Relaxed structures: Fe in Al

A learned potential found and relaxed each structure, and DFT relaxed its atoms further wherever its forces called for that.

Bulk Al with one Fe atom (Al107Fe), relaxed in r2SCAN:
108
Lattice="11.9796 0 0 0 11.9796 0 0 0 11.9796" pbc="T T T"
Fe 0.001 0.003 0.006
Al 4.004 0.003 0.006
Al 7.978 0.003 0.006
Al 1.947 1.949 0.006
Al 10.035 1.949 0.006
Al 5.991 1.997 0.006
Al 0.001 4.005 0.006
Al 3.99 3.991 0.006
Al 7.992 3.991 0.006
Al 1.996 5.992 0.006
Al 5.991 5.992 0.006
Al 9.986 5.992 0.006
Al 0.001 7.979 0.006
Al 3.99 7.994 0.006
Al 7.992 7.994 0.006
Al 1.947 10.036 0.006
Al 5.991 9.988 0.006
Al 10.035 10.036 0.006
Al 1.947 0.003 1.952
Al 5.991 0.003 2
Al 10.035 0.003 1.952
Al 0.001 1.949 1.952
Al 3.98 1.988 1.991
Al 8.002 1.988 1.991
Al 1.986 3.981 1.991
Al 5.991 3.995 2.004
Al 9.995 3.981 1.991
Al 0.001 5.992 2
Al 3.993 5.992 2.004
Al 7.989 5.992 2.004
Al 1.986 8.003 1.991
Al 5.991 7.99 2.004
Al 9.995 8.003 1.991
Al 0.001 10.036 1.952
Al 3.98 9.997 1.991
Al 8.002 9.997 1.991
Al 0.001 0.003 4.008
Al 3.99 0.003 3.994
Al 7.992 0.003 3.994
Al 1.986 1.988 3.984
Al 5.991 2.001 3.998
Al 9.995 1.988 3.984
Al 0.001 3.991 3.994
Al 3.989 3.99 3.993
Al 7.993 3.99 3.993
Al 2 5.992 3.998
Al 5.991 5.992 4.001
Al 9.982 5.992 3.998
Al 0.001 7.994 3.994
Al 3.989 7.995 3.993
Al 7.993 7.995 3.993
Al 1.986 9.997 3.984
Al 5.991 9.984 3.998
Al 9.995 9.997 3.984
Al 1.996 0.003 5.996
Al 5.991 0.003 5.996
Al 9.986 0.003 5.996
Al 0.001 1.997 5.996
Al 3.993 2.001 5.996
Al 7.989 2.001 5.996
Al 2 3.995 5.996
Al 5.991 3.998 5.996
Al 9.982 3.995 5.996
Al 0.001 5.992 5.996
Al 3.996 5.992 5.996
Al 7.986 5.992 5.996
Al 2 7.99 5.996
Al 5.991 7.987 5.996
Al 9.982 7.99 5.996
Al 0.001 9.988 5.996
Al 3.993 9.984 5.996
Al 7.989 9.984 5.996
Al 0.001 0.003 7.983
Al 3.99 0.003 7.997
Al 7.992 0.003 7.997
Al 1.986 1.988 8.007
Al 5.991 2.001 7.993
Al 9.995 1.988 8.007
Al 0.001 3.991 7.997
Al 3.989 3.99 7.998
Al 7.993 3.99 7.998
Al 2 5.992 7.993
Al 5.991 5.992 7.99
Al 9.982 5.992 7.993
Al 0.001 7.994 7.997
Al 3.989 7.995 7.998
Al 7.993 7.995 7.998
Al 1.986 9.997 8.007
Al 5.991 9.984 7.993
Al 9.995 9.997 8.007
Al 1.947 0.003 10.039
Al 5.991 0.003 9.991
Al 10.035 0.003 10.039
Al 0.001 1.949 10.039
Al 3.98 1.988 10
Al 8.002 1.988 10
Al 1.986 3.981 10
Al 5.991 3.995 9.987
Al 9.995 3.981 10
Al 0.001 5.992 9.991
Al 3.993 5.992 9.987
Al 7.989 5.992 9.987
Al 1.986 8.003 10
Al 5.991 7.99 9.987
Al 9.995 8.003 10
Al 0.001 10.036 10.039
Al 3.98 9.997 10
Al 8.002 9.997 10

A periodic bicrystal of Al with high-angle grain boundaries, with one Fe atom (Al88Fe), relaxed in r2SCAN:
89
Lattice="7.9864 0 0 0 8.9291 0 1.9633 -0.9673 20.6479" pbc="T T T"
Al 0.013 0.019 0.013
Al 2.005 4.496 0.008
Al 6.006 4.496 0.009
Al 2.006 1.819 0.891
Al 6.003 1.82 0.892
Al 4.005 6.27 0.886
Al 7.998 6.279 0.961
Al 4.005 3.587 1.749
Al 7.998 3.564 1.762
Al 2 8.046 1.761
Al 6.009 8.046 1.764
Al 4.004 0.925 2.694
Al 7.997 0.904 2.702
Al 2.001 5.386 2.746
Al 6.008 5.385 2.747
Al 4.003 7.131 3.542
Al 2 2.678 3.604
Al 6.007 2.678 3.606
Al 7.993 7.134 3.795
Al 2.018 0.034 4.332
Al 5.986 0.036 4.336
Al 4.004 4.425 4.343
Al 7.997 4.43 4.358
Al 7.993 1.734 5.624
Al 4.001 1.844 5.617
Al 2.229 6.372 5.618
Al 5.771 6.374 5.62
Fe 3.998 8.305 5.634
Al 1.996 0.007 6.91
Al 5.997 0.006 6.914
Al 3.995 4.398 6.902
Al 7.988 4.39 6.896
Al 7.99 7.1 7.449
Al 6 2.647 7.649
Al 1.99 2.648 7.652
Al 3.995 7.102 7.711
Al 3.996 0.887 8.542
Al 1.991 5.355 8.507
Al 5.998 5.356 8.508
Al 7.988 0.87 8.557
Al 3.995 3.544 9.508
Al 7.988 3.514 9.502
Al 1.987 8.007 9.492
Al 6.002 8.006 9.494
Al 7.988 6.238 10.299
Al 1.998 1.772 10.374
Al 5.989 1.773 10.373
Al 3.993 6.232 10.382
Al 3.993 0.015 11.223
Al 7.985 0.008 11.213
Al 1.991 4.48 11.212
Al 5.995 4.481 11.21
Al 1.992 7.119 12.15
Al 5.991 7.117 12.15
Al 7.986 2.643 12.175
Al 3.99 2.659 12.172
Al 1.99 0.884 13.116
Al 5.988 0.885 13.113
Al 3.988 5.352 13.111
Al 7.984 5.354 13.073
Al 1.99 3.565 13.804
Al 5.989 3.566 13.792
Al 3.992 8.014 13.789
Al 7.98 8.01 13.791
Al 3.983 1.718 15.066
Al 7.975 1.708 15.063
Al 1.984 6.189 15.067
Al 5.982 6.179 15.063
Al 1.977 3.518 16.341
Al 5.975 3.521 16.324
Al 3.975 7.984 16.329
Al 7.971 7.971 16.331
Al 1.978 0.843 17.015
Al 5.975 0.852 17.007
Al 3.98 5.316 17.017
Al 7.967 5.313 17.026
Al 3.978 2.62 17.948
Al 7.964 2.617 17.952
Al 1.979 7.072 17.957
Al 5.97 7.083 17.956
Al 3.971 -0.031 18.89
Al 7.969 -0.034 18.889
Al 1.976 4.433 18.915
Al 5.971 4.434 18.888
Al 1.976 1.73 19.739
Al 5.969 1.738 19.738
Al 3.969 6.195 19.753
Al 7.969 6.194 19.759
Al 5.968 -0.941 20.642

A periodic bicrystal of Al with high-angle grain boundaries, with one Fe atom (Al87Fe), relaxed in r2SCAN:
88
Lattice="7.9864 0 0 0 8.9291 0 1.9633 -0.9673 20.6479" pbc="T T T"
Al 2.002 4.618 0.029
Al 5.998 4.641 0.037
Al 4.032 0.178 0.089
Al 7.962 0.179 0.091
Al 5.996 1.99 0.936
Al 2.004 1.96 0.982
Al 4.035 6.457 0.984
Al 7.955 6.457 0.986
Al 3.996 3.742 1.811
Al 7.997 3.742 1.812
Al 2.002 8.19 1.792
Al 5.995 8.242 2.031
Al 2.002 5.606 2.69
Al 4.043 1.087 2.795
Al 7.946 1.087 2.795
Al 5.993 5.603 2.773
Al 5.995 2.915 3.703
Al 2 2.789 3.78
Fe 5.993 0.551 4.229
Al 2 0.071 4.283
Al 3.943 4.769 4.31
Al 8.043 4.772 4.307
Al 4.397 7.598 4.381
Al 7.587 7.599 4.385
Al 4.095 1.588 5.559
Al 7.885 1.586 5.562
Al 1.998 6.279 5.575
Al 5.989 5.786 5.82
Al 5.987 -0.29 6.517
Al 1.992 -0.173 6.819
Al 3.963 4.141 6.806
Al 8.011 4.139 6.802
Al 4.004 6.916 7.491
Al 7.97 6.915 7.493
Al 1.991 2.435 7.562
Al 5.986 2.439 7.577
Al 4.04 0.68 8.431
Al 7.929 0.68 8.434
Al 1.992 5.184 8.443
Al 5.986 5.122 8.511
Al 5.985 7.82 9.344
Al 3.98 3.356 9.44
Al 7.989 3.355 9.439
Al 1.992 7.836 9.397
Al 1.991 1.59 10.281
Al 5.984 1.597 10.3
Al 3.987 6.072 10.278
Al 7.982 6.075 10.278
Al 3.988 -0.153 11.139
Al 7.979 -0.154 11.139
Al 1.99 4.321 11.154
Al 5.983 4.317 11.184
Al 3.978 2.503 12.113
Al 7.984 2.509 12.111
Al 1.987 6.978 12.104
Al 5.983 6.987 12.082
Al 5.981 0.765 13.039
Al 1.986 0.756 13.055
Al 3.99 5.233 13.052
Al 7.971 5.235 13.055
Al 1.987 3.439 13.757
Al 5.978 3.433 13.768
Al 3.991 7.894 13.752
Al 7.97 7.901 13.753
Al 3.971 1.707 15.036
Al 7.977 1.7 15.029
Al 1.976 6.181 15.043
Al 5.98 6.171 15.033
Al 1.973 3.622 16.313
Al 5.969 3.617 16.317
Al 3.972 8.074 16.309
Al 7.963 8.073 16.314
Al 1.979 0.948 17.031
Al 5.962 0.949 17.032
Al 3.971 5.413 17.035
Al 7.965 5.427 17.053
Al 3.969 2.731 17.968
Al 7.963 2.746 17.969
Al 1.978 7.21 17.984
Al 5.96 7.207 17.984
Al 3.969 0.078 18.938
Al 7.96 0.098 18.909
Al 1.971 4.567 18.923
Al 5.965 4.567 18.926
Al 1.978 1.866 19.773
Al 5.957 1.867 19.775
Al 3.966 6.338 19.79
Al 7.961 6.352 19.804

A periodic bicrystal of Al with high-angle grain boundaries, with one Fe atom (Al87Fe), relaxed in r2SCAN:
88
Lattice="7.9864 0 0 0 8.9291 0 1.9633 -0.9673 20.6479" pbc="T T T"
Al 2.008 4.631 -0.001
Al 2.008 1.934 0.859
Al 5.998 1.942 0.875
Al 4.01 6.411 0.889
Al 7.99 6.411 0.889
Al 4.003 3.688 1.748
Al 7.995 3.689 1.741
Al 2.008 8.161 1.748
Al 5.997 8.165 1.748
Al 3.999 1.025 2.691
Al 7.998 1.02 2.682
Al 2.005 5.493 2.698
Al 5.998 5.489 2.688
Al 2 2.767 3.626
Al 6 2.774 3.634
Al 4.003 7.236 3.648
Al 7.99 7.239 3.643
Al 2.001 0.098 4.347
Al 5.998 0.103 4.347
Al 3.999 4.559 4.337
Al 7.994 4.564 4.335
Al 3.993 1.767 5.625
Al 7.99 1.81 5.604
Al 1.992 6.268 5.621
Al 5.997 6.272 5.618
Al 1.995 -0.139 6.909
Al 5.978 -0.142 6.911
Al 3.984 4.301 6.89
Al 7.982 4.344 6.887
Al 1.986 2.513 7.623
Al 5.989 2.515 7.618
Al 3.987 6.976 7.6
Al 7.981 7.002 7.65
Al 1.984 5.203 8.546
Al 5.987 5.203 8.544
Al 3.985 0.715 8.579
Al 7.98 0.743 8.552
Al 3.984 3.361 9.495
Al 7.978 3.39 9.481
Al 2.029 7.834 9.548
Al 5.938 7.834 9.549
Al 2.021 1.576 10.407
Al 5.944 1.576 10.403
Al 3.983 6.033 10.362
Al 7.976 6.072 10.409
Al 7.974 -0.158 11.207
Al 1.979 4.282 11.236
Al 5.985 4.282 11.237
Al 3.981 -0.221 11.475
Al 7.972 2.413 12.116
Al 3.981 2.405 12.2
Al 2.03 6.928 12.226
Al 5.929 6.926 12.229
Al 3.978 5.093 13.127
Al 7.972 5.233 13.214
Al 1.931 3.242 13.741
Al 6.026 3.243 13.742
Fe 3.977 7.446 13.665
Al 7.971 7.964 13.7
Al 2.386 0.395 13.852
Al 5.569 0.396 13.851
Al 7.971 1.728 15.013
Al 2.081 6.398 14.987
Al 5.87 6.4 14.989
Al 3.976 2.21 15.258
Al 3.975 -0.673 15.958
Al 1.951 3.832 16.247
Al 5.995 3.834 16.249
Al 7.968 8.149 16.244
Al 1.993 1.055 16.916
Al 5.956 1.056 16.917
Al 3.974 5.541 17.01
Al 7.966 5.539 16.976
Al 3.972 2.847 17.945
Al 7.967 2.788 17.867
Al 2.016 7.289 17.856
Al 5.931 7.29 17.859
Al 3.972 0.135 18.76
Al 7.967 0.126 18.821
Al 1.964 4.604 18.87
Al 5.978 4.605 18.869
Al 1.975 1.883 19.698
Al 5.968 1.883 19.694
Al 3.972 6.363 19.718
Al 7.963 6.37 19.699
Al 1.976 -0.798 20.602
Al 5.964 -0.797 20.603
Al 7.962 3.661 20.614

A periodic bicrystal of Al with high-angle grain boundaries, with one Fe atom (Al96Fe), relaxed in r2SCAN:
97
Lattice="8.4709 0 0 0 8.4709 0 0 -1.9765 22.1699" pbc="T T T"
Al 3.564 1.45 0.328
Al 6.379 1.443 0.382
Al 0.681 1.462 0.355
Al 2.13 3.695 1.041
Al 4.925 3.707 1.065
Al 7.736 3.725 1.131
Al 0.655 6.113 1.415
Al 6.225 6.177 1.555
Al 3.39 6.307 1.831
Al 7.871 -0.093 2.244
Al 5.009 0.092 2.236
Al 2.159 0.255 2.231
Al 0.651 2.398 3.55
Al 2.072 4.692 3.545
Al 4.989 4.754 3.543
Al 7.803 5.11 3.536
Fe 1.199 6.961 3.541
Al 3.575 2.338 3.561
Al 6.404 2.272 3.565
Al 7.884 -0.081 4.847
Al 5.018 0.103 4.863
Al 2.164 0.254 4.867
Al 3.398 6.298 5.253
Al 6.241 6.166 5.517
Al 0.659 6.092 5.661
Al 4.926 3.718 6.033
Al 7.738 3.721 5.956
Al 2.131 3.701 6.054
Al 6.376 1.46 6.744
Al 0.685 1.476 6.763
Al 3.56 1.469 6.791
Al 2.125 7.58 7.497
Al 4.916 7.562 7.479
Al 7.741 7.553 7.503
Al 3.518 5.202 8.005
Al 0.701 5.156 8.137
Al 6.337 5.173 8.074
Al 2.127 2.852 8.771
Al 4.949 2.858 8.772
Al 7.765 2.853 8.762
Al 0.705 0.508 9.43
Al 3.534 0.506 9.438
Al 6.348 0.505 9.428
Al 2.123 6.599 10.097
Al 4.94 6.602 10.095
Al 7.765 6.603 10.11
Al 3.533 4.275 10.742
Al 0.707 4.262 10.774
Al 6.358 4.272 10.755
Al 2.122 1.896 11.427
Al 4.946 1.902 11.427
Al 7.768 1.898 11.424
Al 0.712 -0.45 12.086
Al 3.532 -0.449 12.094
Al 6.355 -0.445 12.089
Al 2.125 5.686 12.785
Al 4.948 5.689 12.781
Al 7.77 5.688 12.787
Al 0.713 3.321 13.371
Al 3.536 3.324 13.366
Al 6.361 3.323 13.366
Al 2.124 0.949 14.103
Al 4.945 0.948 14.102
Al 7.771 0.948 14.098
Al 0.712 7.147 14.788
Al 3.537 7.147 14.791
Al 6.355 7.146 14.791
Al 2.127 4.711 15.393
Al 4.948 4.708 15.393
Al 7.774 4.711 15.396
Al 0.715 2.384 15.966
Al 3.538 2.378 15.981
Al 6.362 2.378 15.971
Al 2.13 0.076 17.076
Al 4.949 0.079 17.099
Al 7.773 0.076 17.069
Al 0.719 6.105 17.305
Al 3.539 6.106 17.298
Al 6.361 6.11 17.301
Al 0.71 2.138 18.57
Al 3.535 2.175 18.603
Al 6.359 2.165 18.588
Al 2.126 4.547 19.123
Al 7.771 4.547 19.107
Al 4.947 4.557 19.126
Al 0.706 -1.391 19.794
Al 3.536 -1.392 19.783
Al 6.355 -1.397 19.794
Al 2.129 0.854 20.521
Al 4.954 0.857 20.519
Al 7.765 0.852 20.531
Al 0.702 3.177 21.142
Al 6.335 3.19 21.207
Al 3.518 3.224 21.285
Al 2.127 5.614 21.71
Al 4.922 5.594 21.724
Al 7.747 5.586 21.704

A periodic bicrystal of Al with high-angle grain boundaries, with one Fe atom (Al96Fe), relaxed in r2SCAN:
97
Lattice="8.4709 0 0 0 8.4709 0 0 -1.9765 22.1699" pbc="T T T"
Al 0.474 1.172 0.4
Al 3.3 1.184 0.435
Al 6.105 1.172 0.418
Al 1.895 3.488 1.041
Al 4.73 3.491 1.039
Al 7.54 3.491 1.062
Al 6.139 5.902 1.641
Al 0.484 5.899 1.659
Al 3.311 5.904 1.657
Al 1.873 8.194 2.296
Al 4.699 8.188 2.286
Al 7.524 8.193 2.272
Al 0.553 2.128 3.209
Al 3.379 2.132 3.221
Al 6.204 2.125 3.219
Al 1.96 4.554 3.6
Al 4.786 4.556 3.595
Al 7.605 4.558 3.605
Al 2.126 0.245 4.866
Al 4.947 0.243 4.862
Al 7.773 0.246 4.861
Al 0.704 6.308 5.342
Al 3.528 6.303 5.338
Al 6.348 6.307 5.34
Al 2.189 3.893 6.166
Al 5.017 3.892 6.156
Al 7.835 3.894 6.163
Al 0.755 1.605 6.792
Al 3.58 1.605 6.793
Al 6.402 1.604 6.79
Al 2.175 7.691 7.432
Al 4.999 7.687 7.441
Al 7.822 7.688 7.441
Al 0.78 5.361 8.075
Al 3.606 5.364 8.068
Al 6.43 5.36 8.078
Al 2.204 3.008 8.815
Al 5.029 3.008 8.805
Al 7.85 3.009 8.812
Al 6.455 0.647 9.423
Al 0.798 0.654 9.422
Al 3.626 0.657 9.427
Al 2.224 6.781 10.064
Al 5.053 6.77 10.102
Al 7.877 6.766 10.093
Al 3.654 4.438 10.745
Al 0.822 4.428 10.765
Al 6.469 4.434 10.772
Al 2.241 2.055 11.443
Al 5.087 2.055 11.425
Al 7.889 2.066 11.439
Al 0.847 -0.279 12.094
Al 3.677 -0.267 12.094
Al 6.508 -0.294 12.092
Al 2.27 5.869 12.685
Al 5.08 5.822 12.814
Al 7.905 5.835 12.76
Al 3.71 3.454 13.334
Al 0.855 3.477 13.422
Al 6.497 3.49 13.435
Al 5.156 1.117 14.073
Al 7.941 1.135 14.113
Al 2.248 1.151 14.148
Al 3.706 -1.141 14.72
Al 0.868 -1.198 14.767
Al 6.505 -1.233 14.757
Al 2.351 4.977 15.174
Al 7.935 4.911 15.379
Al 5.083 4.834 15.625
Al 3.847 2.46 15.954
Al 6.749 2.588 16.097
Al 1.143 2.84 16.263
Al 5.147 0.227 16.779
Al 7.957 0.182 16.766
Al 2.247 0.147 16.871
Fe 3.066 4.242 17.29
Al 1.137 6.001 17.331
Al 6.741 6.324 17.372
Al 3.893 6.472 17.416
Al 3.288 2.058 18.527
Al 0.436 1.855 18.645
Al 6.157 1.908 18.63
Al 4.742 4.377 19.042
Al 7.52 4.294 19.068
Al 1.804 4.3 19.287
Al 0.354 -1.677 19.794
Al 5.991 -1.68 19.864
Al 3.171 -1.649 19.94
Al 4.668 0.636 20.541
Al 1.867 0.633 20.554
Al 7.489 0.584 20.597
Al 0.442 2.946 21.237
Al 6.108 2.977 21.198
Al 3.3 2.96 21.253
Al 1.855 5.329 21.814
Al 4.68 5.316 21.762
Al 7.508 5.325 21.754

A periodic bicrystal of Al with high-angle grain boundaries, with one Fe atom (Al95Fe), relaxed in r2SCAN:
96
Lattice="8.4709 0 0 0 8.4709 0 0 -1.9765 22.1699" pbc="T T T"
Al 0.703 0.473 0.434
Al 3.517 0.473 0.434
Al 6.345 0.467 0.428
Al 4.937 2.79 1.027
Al 7.753 2.79 1.027
Al 2.11 2.798 1.075
Al 6.345 5.146 1.847
Al 0.715 5.125 1.939
Al 3.505 5.125 1.939
Al 4.923 7.473 2.443
Al 7.767 7.473 2.443
Al 2.11 7.477 2.463
Al 6.345 1.385 3.049
Al 0.696 1.429 3.076
Al 3.524 1.429 3.076
Al 4.959 3.654 3.741
Al 7.731 3.654 3.741
Al 2.11 3.641 4.02
Al 6.345 6.088 4.575
Al 0.758 6.108 4.718
Al 3.461 6.108 4.718
Al 2.11 0.108 4.971
Al 4.931 0.072 4.993
Al 7.76 0.072 4.993
Al 4.852 4.43 6.271
Al 7.839 4.43 6.271
Fe 2.11 4.48 6.338
Al 0.747 2.159 6.422
Al 3.472 2.159 6.422
Al 6.345 2.054 6.579
Al 4.92 -0.292 7.578
Al 7.77 -0.292 7.578
Al 2.11 -0.201 7.566
Al 0.755 5.853 8.043
Al 3.465 5.853 8.043
Al 6.345 5.828 8.118
Al 2.11 3.455 8.636
Al 4.947 3.422 8.795
Al 7.743 3.422 8.795
Al 0.698 1.175 9.445
Al 3.521 1.175 9.445
Al 6.345 1.117 9.464
Al 2.11 7.232 10.138
Al 4.924 7.213 10.159
Al 7.766 7.213 10.159
Al 0.705 4.854 10.727
Al 3.515 4.854 10.727
Al 6.345 4.86 10.778
Al 2.11 2.522 11.459
Al 4.933 2.508 11.482
Al 7.758 2.508 11.482
Al 6.345 0.147 12.121
Al 0.703 0.155 12.116
Al 3.517 0.155 12.116
Al 2.11 6.237 12.779
Al 4.928 6.242 12.797
Al 7.763 6.242 12.797
Al 0.701 3.908 13.467
Al 3.518 3.908 13.467
Al 6.345 3.912 13.473
Al 2.11 1.541 14.141
Al 4.929 1.538 14.147
Al 7.762 1.538 14.147
Al 0.701 -0.824 14.766
Al 3.519 -0.824 14.766
Al 6.345 -0.828 14.767
Al 2.11 5.291 15.505
Al 4.932 5.291 15.506
Al 7.759 5.291 15.506
Al 0.698 2.95 16.135
Al 3.522 2.95 16.135
Al 6.345 2.948 16.137
Al 2.11 0.559 16.799
Al 4.934 0.555 16.802
Al 7.757 0.555 16.802
Al 0.699 6.742 17.454
Al 3.52 6.742 17.454
Al 6.345 6.736 17.451
Al 2.11 4.31 18.228
Al 4.93 4.31 18.23
Al 7.76 4.31 18.23
Al 0.698 1.887 18.749
Al 3.521 1.887 18.749
Al 6.345 1.894 18.742
Al 0.703 5.968 20.028
Al 3.517 5.968 20.028
Al 6.345 5.96 20.029
Al 2.11 -0.067 20.41
Al 4.93 -0.072 20.385
Al 7.76 -0.072 20.385
Al 0.705 2.292 21.378
Al 3.515 2.292 21.378
Al 6.345 2.3 21.352
Al 2.11 4.576 22
Al 4.927 4.58 21.98
Al 7.764 4.58 21.98

A periodic bicrystal of Al with high-angle grain boundaries, with one Fe atom (Al100Fe), relaxed in r2SCAN:
101
Lattice="8.4709 -2.8236 0 2.8236 8.4709 0 0 0 20.5812" pbc="T T T"
Al 8.336 -2.747 0.022
Al 2.683 0.092 0.021
Al 5.525 0.061 0.026
Al 8.308 0.061 0.023
Al 2.674 2.878 0.018
Al 5.51 2.888 0.018
Al 8.339 2.911 0.014
Al 2.702 5.704 0.006
Al 5.486 5.701 0.013
Al 8.336 5.697 0.027
Al 4.112 -1.367 1.954
Al 6.954 -1.377 2.046
Al 1.265 1.464 2.046
Al 4.146 1.492 2.026
Al 6.93 1.492 2.03
Al 9.759 1.459 1.951
Al 4.132 4.271 2.034
Al 6.917 4.289 2.038
Al 9.794 4.317 2.023
Al 4.103 7.14 2.021
Al 2.777 0.048 3.915
Al 5.529 0.01 3.921
Al 8.427 2.876 3.914
Al 2.711 5.666 3.916
Al 8.351 0.109 3.975
Al 2.694 2.868 3.955
Al 8.341 5.687 3.963
Al 5.534 5.752 3.967
Al 8.419 -2.774 4.23
Al 5.599 2.868 4.226
Al 4.297 -1.407 6.072
Al 1.467 4.24 6.073
Al 6.08 0.855 6.33
Al 3.788 2.489 6.341
Al 9.437 5.32 6.342
Al 3.252 6.508 6.334
Al 8.275 -0.911 6.382
Al 2.03 0.286 6.386
Al 7.681 3.115 6.384
Al 5.459 4.739 6.382
Al 6.308 -1.168 8.274
Al 4.093 0.51 8.256
Al 8.047 1.108 8.272
Al 1.798 2.259 8.274
Al 5.768 2.779 8.347
Al 9.733 3.348 8.261
Al 3.481 4.479 8.252
Al 7.454 5.093 8.278
Al 5.233 6.759 8.278
Al 2.932 8.432 8.352
Al 4.392 -1.436 10.304
Al 8.301 -0.887 10.308
Al 2.132 0.258 10.272
Al 6.091 0.782 10.3
Al 3.82 2.491 10.262
Al 7.771 3.092 10.273
Al 1.552 4.197 10.263
Al 5.486 4.776 10.281
Al 9.44 5.329 10.308
Al 3.254 6.439 10.278
Al 8.084 1.117 12.247
Al 1.896 2.251 12.229
Al 5.783 2.773 12.223
Al 2.993 8.396 12.208
Al 4.138 0.513 12.288
Al 9.778 3.316 12.273
Al 3.523 4.473 12.307
Al 7.475 5.051 12.271
Al 5.274 6.738 12.277
Al 6.346 -1.207 12.516
Al 8.555 -0.853 14.112
Al 2.141 0.256 14.161
Al 7.712 3.072 14.171
Al 5.52 4.72 14.209
Al 6.129 0.892 14.3
Al 3.832 2.478 14.257
Al 9.496 5.107 14.251
Al 3.36 6.481 14.264
Al 1.548 4.294 14.47
Al 7.104 7.036 14.526
Fe 6.599 -1.256 15.292
Al 8.347 -2.725 16.365
Al 5.539 2.917 16.406
Al 8.219 0.143 16.565
Al 2.596 2.879 16.605
Al 5.449 5.776 16.617
Al 2.663 0.072 16.706
Al 8.37 2.898 16.683
Al 2.643 5.711 16.668
Al 8.243 5.681 16.684
Al 5.39 0.116 16.767
Al 6.911 -1.36 18.543
Al 1.201 1.492 18.563
Al 4.064 1.524 18.611
Al 6.9 1.502 18.613
Al 9.726 1.472 18.633
Al 4.091 4.28 18.557
Al 6.874 4.292 18.585
Al 9.761 4.335 18.6
Al 4.067 7.151 18.6
Al 4.07 -1.357 18.688

A periodic bicrystal of Al with high-angle grain boundaries, with one Fe atom (Al99Fe), relaxed in r2SCAN:
100
Lattice="8.4709 -2.8236 0 2.8236 8.4709 0 0 0 20.5812" pbc="T T T"
Al 8.265 -2.735 0.033
Al 2.618 0.102 0.011
Al 5.469 0.087 0.03
Al 8.253 0.093 0.029
Al 2.614 2.911 0.031
Al 5.456 2.928 0.033
Al 8.267 2.936 0.04
Al 2.619 5.733 0.027
Al 5.43 5.725 0.03
Al 8.276 5.718 0.032
Al 6.861 -1.33 2.047
Al 1.181 1.517 2.037
Al 4.032 1.513 1.992
Al 9.623 1.525 2.029
Al 3.991 4.331 2.038
Al 6.829 7.127 1.965
Al 3.982 7.173 2.026
Al 6.852 1.552 2.069
Al 6.831 4.322 2.1
Al 9.644 4.33 2.086
Al 2.661 0.089 3.893
Al 5.407 0.1 3.951
Al 8.211 0.139 3.994
Al 2.515 2.912 4.014
Al 5.317 2.925 4.022
Al 2.52 5.716 3.958
Al 5.35 5.802 4.033
Al 8.224 5.806 3.959
Al 8.305 -2.746 4.177
Al 8.122 3.008 4.391
Al 4.425 -1.362 6.131
Al 6.475 1.18 6.12
Al 9.832 1.506 6.136
Al 6.018 4.471 6.204
Al 9.408 4.969 6.227
Al 3.872 2.485 6.293
Al 3.509 6.399 6.282
Al 8.35 -1.027 6.354
Al 2.149 0.254 6.418
Fe 7.931 3.035 6.873
Al 6.394 -1.201 8.175
Al 4.243 0.533 8.214
Al 3.66 4.441 8.19
Al 5.387 6.665 8.238
Al 8.133 1.064 8.309
Al 1.886 2.262 8.251
Al 5.918 2.752 8.317
Al 9.864 3.274 8.315
Al 7.609 5.003 8.318
Al 2.99 8.346 8.291
Al 2.189 0.229 10.24
Al 4.452 -1.45 10.276
Al 8.368 -0.929 10.271
Al 6.157 0.769 10.292
Al 3.859 2.476 10.267
Al 7.847 3.05 10.342
Al 1.626 4.184 10.312
Al 5.57 4.721 10.295
Al 9.507 5.297 10.312
Al 3.353 6.405 10.282
Al 3.002 8.391 12.226
Al 6.369 -1.187 12.324
Al 4.146 0.5 12.304
Al 8.117 1.069 12.319
Al 1.864 2.222 12.278
Al 5.808 2.745 12.251
Al 9.805 3.326 12.348
Al 3.545 4.458 12.324
Al 7.511 5.066 12.32
Al 5.296 6.728 12.285
Al 8.349 -0.944 14.211
Al 2.096 0.256 14.187
Al 7.73 3.081 14.208
Al 5.517 4.709 14.215
Al 6.142 0.826 14.284
Al 3.822 2.474 14.264
Al 9.477 5.297 14.273
Al 3.331 6.48 14.285
Al 4.348 -1.417 14.499
Al 1.52 4.234 14.506
Al 8.378 -2.757 16.405
Al 5.558 2.897 16.4
Al 8.283 0.133 16.61
Al 2.653 2.885 16.645
Al 8.302 5.705 16.642
Al 5.468 5.779 16.614
Al 5.467 0.042 16.693
Al 2.721 0.071 16.708
Al 8.365 2.895 16.714
Al 2.64 5.686 16.69
Al 6.9 -1.35 18.573
Al 1.209 1.497 18.577
Al 4.087 1.519 18.606
Al 6.866 1.517 18.6
Al 4.075 4.299 18.572
Al 6.862 4.319 18.581
Al 9.73 4.338 18.604
Al 4.04 7.157 18.598
Al 4.059 -1.351 18.662
Al 9.697 1.477 18.66
